Relaxed structures from a DFT study of Mg on Ga's site next to a vacancy of Ga in GaN (P63mc)

They can include metastable forms, forms that only their symmetry keeps from distorting, and reference structures, such as a clean host or a free molecule. Many lattices were held, and may come from another functional. Learned potentials proposed many of the starting structures, and made any amorphous part.

A supercell with the defect (76 Ga, 1 Mg and 78 N atoms, charge -1, net moment 3 μB), relaxed in HSE06:
155
Lattice="11.1438 -2.7574 5.1846 -1.592 -8.2721 10.3692 6.3679 -5.5148 -10.3692" pbc="T T T"
N 7.968 -6.433 -8.414
Ga 6.381 -7.357 -7.775
N 6.373 -7.354 -5.821
N 9.555 -7.363 -5.816
N 12.727 -7.365 -5.835
N 4.771 -4.6 -5.822
Ga 6.372 -9.19 -5.186
Ga 9.553 -9.189 -5.183
Ga 4.781 -6.431 -5.189
Ga 7.971 -6.427 -5.19
Ga 11.159 -6.393 -5.185
N 14.33 -6.545 -3.258
N 6.368 -9.193 -3.233
N 9.547 -9.198 -3.228
N 12.721 -9.211 -3.229
N 15.936 -9.217 -3.231
N 4.779 -6.436 -3.233
N 7.957 -6.436 -3.231
N 11.137 -6.444 -3.225
N 3.178 -3.688 -3.22
N 6.353 -3.676 -3.231
Ga 4.776 -10.111 -2.596
Ga 7.957 -10.115 -2.594
Ga 11.138 -10.119 -2.593
Ga 14.326 -10.104 -2.599
Ga 6.369 -7.355 -2.595
Ga 9.552 -7.356 -2.598
Ga 12.74 -7.359 -2.597
Ga 15.917 -7.368 -2.598
Ga 4.769 -4.597 -2.593
Ga 7.941 -4.596 -2.597
N 6.372 -12.869 -0.638
N 4.801 -10.116 -0.65
N 7.966 -10.115 -0.643
N 11.145 -10.115 -0.637
N 14.331 -10.109 -0.644
N 6.372 -7.354 -0.638
N 9.549 -7.356 -0.64
N 12.731 -7.357 -0.637
N 3.198 -7.341 -0.649
N 4.778 -4.592 -0.637
N 7.953 -4.597 -0.638
N 11.128 -4.602 -0.63
N 3.186 -1.835 -0.645
Ga 4.778 -11.951 0.003
Ga 7.962 -11.951 0.006
Ga 11.142 -11.953 -0.003
Ga 14.33 -11.944 -0.008
Ga 3.242 -9.157 0.035
Ga 6.383 -9.193 0.005
Ga 9.552 -9.192 -0.008
Ga 12.74 -9.188 -0.011
Ga 4.789 -6.426 0.006
Ga 7.962 -6.434 0
Ga 11.144 -6.437 -0.002
Ga 14.323 -6.421 -0.003
Ga 3.191 -3.666 0.001
Ga 6.368 -3.674 0.001
Ga 9.549 -3.68 0
Ga 1.596 -0.92 0
N 9.559 -14.702 1.945
N 14.333 -11.945 1.942
N 9.556 -9.193 1.943
N 12.742 -9.195 1.942
N 3.28 -9.139 1.932
N 4.781 -11.951 1.954
N 11.147 -11.954 1.954
N 7.967 -11.947 1.95
N 6.397 -9.19 1.955
N 1.603 -6.427 1.966
N 4.789 -6.413 1.957
N 7.963 -6.433 1.955
N 11.143 -6.44 1.958
N 3.189 -3.668 1.955
N 6.372 -3.673 1.953
N 9.549 -3.68 1.954
Ga 6.376 -12.863 2.599
Ga 9.559 -12.865 2.647
Ga 12.732 -12.868 2.561
Ga 4.789 -10.101 2.589
Ga 7.971 -10.117 2.595
Ga 11.147 -10.123 2.555
Ga 14.331 -10.11 2.584
Ga 3.203 -7.359 2.6
Ga 6.37 -7.354 2.591
Ga 9.552 -7.357 2.591
Ga 12.736 -7.36 2.594
Ga 1.603 -4.589 2.597
Ga 4.781 -4.586 2.595
Ga 7.959 -4.594 2.594
Ga 11.144 -4.598 2.591
Ga 3.197 -1.827 2.603
Ga 6.366 -1.833 2.589
N 14.346 -15.646 4.535
N 12.96 -12.994 4.475
N 6.354 -12.862 4.55
N 9.486 -12.9 4.532
N 4.774 -10.109 4.549
N 7.949 -10.108 4.549
N 11.145 -9.88 4.473
N 6.365 -7.353 4.548
N 9.544 -7.344 4.547
N 1.593 -4.597 4.55
N 4.774 -4.599 4.548
N 7.957 -4.593 4.548
N 11.15 -4.605 4.547
N 1.59 -10.113 4.614
N 3.185 -7.351 4.555
N 12.743 -7.351 4.551
Ga 12.727 -14.772 5.212
Ga 7.991 -11.96 5.182
Ga 4.769 -11.948 5.179
Ga 3.166 -9.201 5.184
Ga 6.358 -9.196 5.185
Ga 9.505 -9.184 5.204
Ga 12.782 -9.185 5.215
Ga 1.593 -6.437 5.185
Ga 4.772 -6.437 5.186
Ga 7.95 -6.428 5.185
Ga 11.145 -6.44 5.187
Ga 6.359 -3.676 5.188
Ga 9.56 -3.689 5.188
N 7.922 -11.946 7.141
N 3.186 -9.189 7.149
N 6.363 -9.19 7.141
N 9.528 -9.164 7.142
N 1.588 -6.437 7.14
N 4.771 -6.44 7.14
N 7.952 -6.429 7.138
N 11.15 -6.44 7.141
N 11.07 -11.904 7.34
Mg 12.776 -12.895 7.738
Ga 9.504 -12.877 7.766
Ga 1.586 -10.111 7.76
Ga 4.77 -10.111 7.775
Ga 7.953 -10.116 7.778
Ga 11.127 -10.065 7.774
Ga -0.004 -7.356 7.777
Ga 3.18 -7.358 7.777
Ga 6.364 -7.354 7.775
Ga 9.546 -7.336 7.778
N 4.776 -10.111 9.728
N 7.96 -10.111 9.732
N 11.14 -10.097 9.738
N 3.185 -7.352 9.73
N 6.369 -7.353 9.73
N 9.552 -7.349 9.73
Ga 11.151 -11.957 10.354
Ga 3.184 -9.189 10.369
Ga 6.367 -9.195 10.361
Ga 9.55 -9.189 10.369
N 11.131 -11.945 12.328
N 6.369 -9.197 12.31
N 9.549 -9.19 12.321
Ga 7.96 -10.113 12.958

A supercell with the defect (76 Ga, 1 Mg and 78 N atoms, charge -1, net moment 1 μB), relaxed in HSE06:
155
Lattice="11.1438 -2.7574 5.1846 -1.592 -8.2721 10.3692 6.3679 -5.5148 -10.3692" pbc="T T T"
N 7.967 -6.434 -8.415
Ga 6.38 -7.357 -7.775
N 6.371 -7.355 -5.822
N 9.551 -7.367 -5.817
N 12.724 -7.366 -5.835
N 4.769 -4.6 -5.823
Ga 6.37 -9.19 -5.187
Ga 9.551 -9.19 -5.183
Ga 4.779 -6.431 -5.19
Ga 7.97 -6.427 -5.192
Ga 11.154 -6.385 -5.191
N 14.328 -6.545 -3.258
N 6.367 -9.193 -3.234
N 9.546 -9.199 -3.228
N 12.719 -9.211 -3.229
N 15.935 -9.217 -3.231
N 4.778 -6.437 -3.233
N 7.955 -6.437 -3.232
N 11.136 -6.444 -3.228
N 3.177 -3.688 -3.219
N 6.352 -3.676 -3.232
Ga 4.775 -10.111 -2.597
Ga 7.956 -10.115 -2.595
Ga 11.137 -10.119 -2.592
Ga 14.325 -10.104 -2.6
Ga 6.369 -7.355 -2.595
Ga 9.551 -7.356 -2.6
Ga 12.737 -7.359 -2.599
Ga 15.915 -7.368 -2.599
Ga 4.768 -4.597 -2.593
Ga 7.941 -4.596 -2.599
N 6.37 -12.869 -0.637
N 4.801 -10.115 -0.649
N 7.965 -10.115 -0.644
N 11.143 -10.115 -0.637
N 14.33 -10.109 -0.645
N 6.371 -7.355 -0.639
N 9.548 -7.355 -0.641
N 12.73 -7.357 -0.637
N 3.198 -7.341 -0.649
N 4.778 -4.592 -0.637
N 7.953 -4.597 -0.64
N 11.128 -4.602 -0.63
N 3.185 -1.835 -0.646
Ga 4.777 -11.952 0.004
Ga 7.962 -11.952 0.007
Ga 11.139 -11.954 -0.003
Ga 14.328 -11.944 -0.01
Ga 3.246 -9.154 0.037
Ga 6.383 -9.193 0.005
Ga 9.55 -9.191 -0.009
Ga 12.739 -9.188 -0.012
Ga 4.789 -6.425 0.006
Ga 7.962 -6.433 -0.001
Ga 11.143 -6.437 -0.003
Ga 14.322 -6.421 -0.003
Ga 3.191 -3.664 0.001
Ga 6.368 -3.674 0
Ga 9.548 -3.68 -0.001
Ga 1.595 -0.92 0.001
N 9.557 -14.705 1.943
N 7.965 -11.947 1.948
N 14.331 -11.945 1.94
N 9.554 -9.192 1.942
N 12.741 -9.195 1.941
N 3.279 -9.139 1.932
N 4.778 -11.951 1.954
N 11.145 -11.955 1.954
N 6.396 -9.19 1.955
N 1.602 -6.427 1.966
N 4.788 -6.413 1.956
N 7.962 -6.433 1.954
N 11.142 -6.44 1.957
N 3.188 -3.669 1.954
N 6.372 -3.673 1.952
N 9.548 -3.68 1.954
Ga 11.145 -10.124 2.547
Ga 6.375 -12.863 2.6
Ga 12.73 -12.869 2.555
Ga 4.788 -10.102 2.589
Ga 7.97 -10.118 2.595
Ga 14.329 -10.11 2.583
Ga 3.202 -7.359 2.601
Ga 6.369 -7.354 2.591
Ga 9.551 -7.357 2.59
Ga 12.734 -7.36 2.592
Ga 1.602 -4.588 2.598
Ga 4.78 -4.586 2.595
Ga 7.957 -4.594 2.593
Ga 11.142 -4.598 2.591
Ga 3.196 -1.827 2.604
Ga 6.363 -1.834 2.589
Ga 9.553 -12.869 2.656
N 14.344 -15.646 4.535
N 12.971 -13.001 4.471
N 6.35 -12.863 4.549
N 9.492 -12.898 4.532
N 4.772 -10.109 4.548
N 7.949 -10.111 4.548
N 11.146 -9.866 4.468
N 6.364 -7.355 4.547
N 9.543 -7.344 4.547
N 1.591 -4.598 4.549
N 4.772 -4.601 4.547
N 7.955 -4.593 4.548
N 11.149 -4.605 4.547
N 1.588 -10.113 4.616
N 3.183 -7.352 4.555
N 12.742 -7.349 4.55
Ga 12.723 -14.778 5.213
Ga 7.996 -11.969 5.175
Ga 4.767 -11.949 5.178
Ga 3.165 -9.201 5.184
Ga 6.357 -9.199 5.184
Ga 9.499 -9.182 5.205
Ga 12.787 -9.179 5.216
Ga 1.592 -6.437 5.187
Ga 4.771 -6.438 5.186
Ga 7.948 -6.428 5.184
Ga 11.144 -6.44 5.187
Ga 6.356 -3.676 5.188
Ga 9.558 -3.69 5.188
N 7.923 -11.947 7.139
N 3.185 -9.19 7.149
N 6.362 -9.191 7.14
N 9.529 -9.166 7.142
N 1.587 -6.437 7.141
N 4.77 -6.441 7.14
N 7.951 -6.43 7.138
N 11.149 -6.44 7.141
N 11.073 -11.903 7.355
Mg 12.781 -12.898 7.741
Ga 9.501 -12.879 7.765
Ga 1.586 -10.112 7.761
Ga 4.769 -10.111 7.774
Ga 7.951 -10.118 7.776
Ga 11.127 -10.06 7.783
Ga -0.006 -7.356 7.778
Ga 3.179 -7.358 7.777
Ga 6.363 -7.355 7.774
Ga 9.544 -7.336 7.778
N 4.775 -10.111 9.727
N 7.959 -10.112 9.73
N 11.139 -10.097 9.743
N 3.184 -7.352 9.729
N 6.368 -7.354 9.729
N 9.551 -7.349 9.729
Ga 11.15 -11.958 10.358
Ga 3.183 -9.189 10.37
Ga 6.366 -9.196 10.36
Ga 9.547 -9.189 10.371
N 11.13 -11.945 12.33
N 6.368 -9.198 12.308
N 9.547 -9.19 12.322
Ga 7.958 -10.113 12.958
